Relaxed structures: R-3m Ba3V2O8(0001) on P-3m1 MgAl2C2(0001)

1 cell of Ba3V2O8(0001) on 3 of MgAl2C2(0001), with [1-210] along [1-100]; the film is strained by +1.4% and +1.4% in the plane and −0.7% along its normal. The learned potential PET-MAD placed the film on the substrate, for up to three pairs of terminations. DFT then relaxed up to 6 Å on each side of the interface, with the rest of the substrate held and the rest of the film rigid, and the same atoms of each slab alone.

The interface (24 Al, 9 Ba, 24 C, 12 Mg, 24 O and 6 V atoms), relaxed in r2SCAN+rVV10:
99
Lattice="0 5.8304 0 -5.0493 -2.9152 0 0 0 56" pbc="T T F"
Al -3.367 -1.94 6.536
Al -1.684 0.975 6.536
Al -0.001 3.891 6.536
C -1.683 -0.969 6.967
C -3.367 1.946 6.967
C 0 1.946 6.967
Mg -5.048 -2.911 8.553
Mg -3.365 0.004 8.553
Mg -1.682 2.919 8.553
C -3.365 -1.942 10.109
C -5.049 0.973 10.109
C -1.682 0.973 10.109
Al -1.684 -0.971 10.57
Al -3.367 1.944 10.57
Al -0.001 1.945 10.57
Al -3.366 -1.944 12.302
Al -1.683 0.972 12.302
Al 0 3.887 12.302
C -1.683 -0.972 12.766
C -3.366 1.944 12.766
C 0 1.944 12.766
Mg -3.366 0 14.32
Mg 0 0 14.32
Mg -1.683 2.915 14.32
C -3.366 -1.944 15.874
C -1.683 0.972 15.874
C 0 3.887 15.874
Al -1.683 -0.972 16.338
Al -3.366 1.944 16.338
Al 0 1.944 16.338
Al -3.366 -1.944 18.062
Al -1.683 0.972 18.062
Al 0 3.887 18.062
C -1.683 -0.972 18.527
C -3.366 1.944 18.527
C 0 1.944 18.527
Mg -3.366 0 20.08
Mg 0 0 20.08
Mg -1.683 2.915 20.08
C -3.366 -1.944 21.634
C -1.683 0.972 21.634
C 0 3.887 21.634
Al -1.683 -0.972 22.098
Al -3.366 1.944 22.098
Al 0 1.944 22.098
Al -5.037 0.995 23.828
Al -1.687 0.97 23.839
Al -3.38 3.86 23.832
C -1.693 -0.977 24.293
C -3.356 1.934 24.285
C -0.004 1.953 24.291
Mg -3.42 -0.145 25.818
Mg -1.579 3.009 25.818
Mg -0.114 0.062 25.974
C -3.437 -1.961 27.36
C -0.025 3.931 27.421
C -1.631 0.929 27.583
Al -3.304 1.906 27.583
Al -5.042 -0.867 28.041
Al -1.804 4.774 27.996
O -2.037 4.419 29.992
O -4.651 -0.587 30.081
Ba -4.678 2.525 30.198
V -3.147 -0.504 30.966
O -2.622 1.096 31.059
O -3.364 -1.197 32.523
O -0.055 5.03 32.639
Ba -1.338 2.556 32.664
V -4.924 2.304 34.305
O -0.6 0.839 34.855
O -3.297 2.21 34.854
O -0.759 3.858 34.851
Ba -3.237 -0.61 35.435
Ba -1.551 2.304 37.038
O -4.028 -2.17 37.616
O -1.491 -0.519 37.619
O -4.189 0.851 37.617
V -4.918 2.303 38.189
O -1.551 2.307 39.628
Ba -3.238 -0.612 39.758
O -4.915 2.303 39.89
V -1.552 2.304 41.328
O -4.98 -0.705 41.9
O -2.442 0.943 41.897
O -2.283 3.754 41.901
Ba -4.92 2.305 42.481
Ba -3.235 -0.612 44.083
O -0.823 0.851 44.663
O -3.174 2.396 44.665
O -0.662 3.661 44.662
V -1.552 2.303 45.215
O -3.192 -0.606 46.63
Ba -4.941 2.298 46.854
O -1.535 2.306 46.919
V -3.232 -0.614 48.335
O -4.229 -1.884 48.893
O -1.647 -0.845 48.93
O -3.839 0.878 48.905
Ba -1.559 2.305 49.379

The strained slab of R-3m Ba3V2O8(0001) alone (9 Ba, 24 O and 6 V atoms), relaxed in r2SCAN+rVV10:
39
Lattice="0 5.8304 0 -5.0493 -2.9152 0 0 0 33.6" pbc="T T F"
Ba -4.963 2.252 7.184
O -2.678 0.822 7.631
O -2.3 3.892 7.608
O -4.878 -0.89 7.652
V -3.277 -0.672 8.213
O -4.949 2.235 9.635
Ba -1.617 2.26 9.713
O -3.24 -0.691 9.917
V -4.962 2.244 11.341
O -0.644 0.78 11.896
O -3.341 2.151 11.896
O -0.802 3.799 11.893
Ba -3.28 -0.669 12.477
Ba -1.595 2.244 14.079
O -4.072 -2.229 14.658
O -1.535 -0.579 14.661
O -4.233 0.792 14.659
V -4.962 2.243 15.231
O -1.595 2.248 16.669
Ba -3.282 -0.671 16.799
O -4.959 2.244 16.931
V -1.596 2.244 18.37
O -5.024 -0.765 18.942
O -2.486 0.884 18.939
O -2.327 3.695 18.942
Ba -4.963 2.246 19.522
Ba -3.278 -0.671 21.125
O -0.867 0.792 21.705
O -3.218 2.337 21.707
O -0.705 3.601 21.704
V -1.596 2.244 22.257
O -3.236 -0.665 23.672
Ba -4.985 2.239 23.896
O -1.579 2.247 23.961
V -3.276 -0.673 25.376
O -4.273 -1.943 25.935
O -3.883 0.819 25.947
O -1.691 -0.904 25.972
Ba -1.603 2.246 26.421
